Relaxed structures: Fm-3m Au(111) on R-3m KLuS2(0001)

7 cells of Au(111) on 4 of KLuS2(0001), with [12-3] along [1-210]; the film is strained by +2.1% and +2.1% in the plane and −2.8% along its normal. The learned potential PET-MAD placed the film on the substrate, for up to three pairs of terminations. DFT then relaxed up to 6 Å on each side of the interface, with the rest of the substrate held and the rest of the film rigid, and the same atoms of each slab alone.

The interface (Au35K12Lu12S24), relaxed in r2SCAN+rVV10:
83
Lattice="-7.8564 0 0 3.9282 -6.8038 0 0 0 48" pbc="T T F"
K -1.984 -3.415 7.238
K -3.948 -0.014 7.238
S -3.934 -4.538 9.127
S 0.002 -4.534 9.108
S -5.898 -1.136 9.127
S -1.962 -1.132 9.108
Lu -1.985 -5.68 10.589
Lu 1.976 -5.664 10.565
Lu -3.949 -2.278 10.589
Lu 0.012 -2.262 10.565
S 0.007 -6.799 12.04
S -1.957 -3.397 12.04
S 1.955 -3.407 12.044
S -0.009 -0.005 12.044
K -3.928 -4.536 14.171
K 0 -4.536 14.171
K -5.892 -1.134 14.171
K -1.964 -1.134 14.171
S -1.964 -5.67 16.346
S 1.964 -5.67 16.346
S -3.928 -2.268 16.346
S 0 -2.268 16.346
Lu -1.964 -3.402 17.797
Lu 1.964 -3.402 17.797
Lu -3.928 0 17.797
Lu 0 0 17.797
S -3.928 -4.536 19.248
S 0 -4.536 19.248
S -5.892 -1.134 19.248
S -1.964 -1.134 19.248
K -1.964 -5.67 21.423
K 1.964 -5.67 21.423
K -3.928 -2.268 21.423
K 0 -2.268 21.423
S -3.918 -6.798 23.576
S -5.883 -3.396 23.577
S -1.971 -3.407 23.576
S -3.937 -0.005 23.577
Lu 0.014 -4.528 25.04
Lu -1.95 -1.126 25.038
Lu -3.94 -4.544 25.066
Lu -5.909 -1.143 25.069
S -1.958 -5.668 26.468
S 1.965 -5.67 26.454
S -3.925 -2.264 26.463
S -0.007 -2.271 26.457
K 0.032 -6.799 28.489
K -1.983 -3.403 28.494
Au -1.222 -6.438 31.532
Au 1.621 -5.493 31.494
Au -3.445 -4.513 31.508
Au -0.586 -3.556 31.53
Au -5.656 -2.553 31.477
Au -2.865 -1.604 31.501
Au -0.079 -0.635 31.479
Au -2.901 -6.144 33.827
Au -0.066 -5.181 33.834
Au -5.134 -4.191 33.816
Au -2.313 -3.234 33.825
Au 0.498 -2.246 33.818
Au -4.561 -1.288 33.821
Au -1.755 -0.316 33.819
Au 3.284 -5.837 36.105
Au -1.766 -4.865 36.105
Au 1.04 -3.893 36.105
Au -4.011 -2.921 36.105
Au -1.205 -1.949 36.105
Au -6.256 -0.977 36.105
Au -3.45 -0.005 36.105
Au -1.205 -6.486 38.402
Au 1.601 -5.514 38.402
Au -3.45 -4.542 38.402
Au -0.644 -3.57 38.402
Au -5.694 -2.598 38.402
Au -2.888 -1.626 38.402
Au -0.083 -0.654 38.402
Au -2.887 -6.158 40.751
Au -0.081 -5.186 40.751
Au -5.131 -4.214 40.751
Au -2.326 -3.242 40.751
Au 0.48 -2.27 40.751
Au -4.57 -1.298 40.751
Au -1.764 -0.326 40.751

The strained slab of Fm-3m Au(111) alone (Au35), relaxed in r2SCAN+rVV10:
35
Lattice="-7.8564 0 0 3.9282 -6.8038 0 0 0 22.4" pbc="T T F"
Au -1.181 -6.451 6.6
Au 1.625 -5.479 6.6
Au -3.426 -4.507 6.6
Au -0.62 -3.535 6.6
Au -5.67 -2.563 6.6
Au -2.864 -1.591 6.6
Au -0.059 -0.619 6.6
Au -2.869 -6.129 8.914
Au -0.064 -5.157 8.914
Au -5.114 -4.185 8.914
Au -2.308 -3.213 8.914
Au 0.498 -2.241 8.914
Au -4.553 -1.269 8.914
Au -1.747 -0.297 8.914
Au 0.492 -6.782 11.198
Au 3.298 -5.81 11.198
Au -1.753 -4.838 11.198
Au 1.053 -3.866 11.198
Au -3.997 -2.894 11.198
Au -1.192 -1.922 11.198
Au -6.242 -0.95 11.198
Au -1.191 -6.46 13.496
Au 1.615 -5.487 13.496
Au -3.436 -4.515 13.496
Au -0.63 -3.544 13.496
Au -5.681 -2.572 13.496
Au -2.875 -1.6 13.496
Au -0.069 -0.628 13.496
Au -2.873 -6.131 15.845
Au -0.067 -5.159 15.845
Au -5.118 -4.188 15.845
Au -2.312 -3.216 15.845
Au 0.494 -2.243 15.845
Au -4.557 -1.272 15.845
Au -1.751 -0.3 15.845
